Relaxed crystal structures

Tb3Ni2B2N3 (I4/mmm), relaxed in r2SCAN:
{"group": "I4/mmm", "cell": {"a": 3.478, "c": 20.094}, "sites": [["Tb", "2a", 0, 0, 0], ["Tb", "4e", 0, 0, 0.3761], ["Ni", "4d", 0, 0.5, 0.25], ["B", "4e", 0, 0, 0.1898], ["N", "2b", 0, 0, 0.5], ["N", "4e", 0, 0, 0.1173]]}
